Relaxed point defects in Al2GaSe3 (C2/m)

Each is one defect in a periodic cell, named by the atoms that it adds and removes. Nearby atoms may have rearranged, and its site needn't be the most stable one. Unless it was free, the lattice is the bulk crystal's, which may come from another functional.

One Se vacancy (Al24Ga12Se35), relaxed in r2SCAN+D4:
71
Lattice="0 11.2488 0 -5.8171 -5.6244 -9.5934 -5.2852 22.4976 19.0883" pbc="T T T"
Se -5.931 -1.872 -6.418
Se -5.931 1.872 -6.418
Se -5.941 5.624 -6.413
Al -4.709 0 -5.461
Al -4.725 3.75 -5.446
Al -4.725 7.499 -5.446
Se -5.019 3.747 -3.059
Se -5.019 7.502 -3.059
Se -5.007 11.249 -3.075
Ga -3.39 1.88 -2.995
Ga -3.4 5.624 -2.982
Ga -3.39 9.369 -2.995
Al -1.005 0 -0.845
Al -1.007 3.75 -0.839
Al -1.007 7.499 -0.839
Se -2.567 1.874 -0.639
Se -2.569 5.624 -0.626
Se -2.567 9.375 -0.639
Se -6.117 11.249 0.632
Se -6.105 7.51 0.664
Se -6.105 14.988 0.664
Al -7.65 16.873 0.867
Al -7.672 9.381 0.954
Al -7.672 13.117 0.954
Ga -5.159 11.249 2.944
Ga -5.197 7.49 3.001
Se -3.545 9.344 3.018
Se -3.545 13.153 3.018
Ga -5.197 15.007 3.001
Se -3.567 5.624 3.084
Se -8.624 16.873 3.169
Se -8.492 9.476 3.318
Se -8.492 13.022 3.318
Al -7.39 15.003 4.132
Al -7.39 18.744 4.132
Al -7.094 11.249 4.476
Al -3.854 9.376 5.401
Al -3.854 13.121 5.401
Al -3.9 16.873 5.468
Se -2.663 11.249 6.398
Ga -6.135 12.993 6.426
Ga -6.135 20.753 6.426
Se -7.69 14.948 6.512
Se -2.709 14.993 6.462
Se -7.69 18.798 6.512
Se -2.709 18.753 6.462
Ga -6.09 16.873 6.608
Al -3.7 11.249 8.687
Se -5.315 13.07 8.806
Al -3.746 14.968 8.758
Al -3.746 18.778 8.758
Se -5.315 20.676 8.806
Se -5.278 16.873 8.958
Se -8.656 22.498 10.141
Se -8.659 18.745 10.172
Se -8.659 26.25 10.172
Al -10.216 20.622 10.378
Al -10.216 24.373 10.378
Al -10.221 28.122 10.383
Ga -7.816 18.745 12.524
Ga -7.801 22.498 12.497
Ga -7.816 26.251 12.524
Se -6.194 16.873 12.602
Se -6.186 20.614 12.586
Se -6.186 24.381 12.586
Al -6.475 20.616 14.978
Al -6.475 24.379 14.978
Al -6.489 28.122 14.989
Se -5.277 22.498 15.953
Se -5.268 26.256 15.962
Se -5.268 29.989 15.962
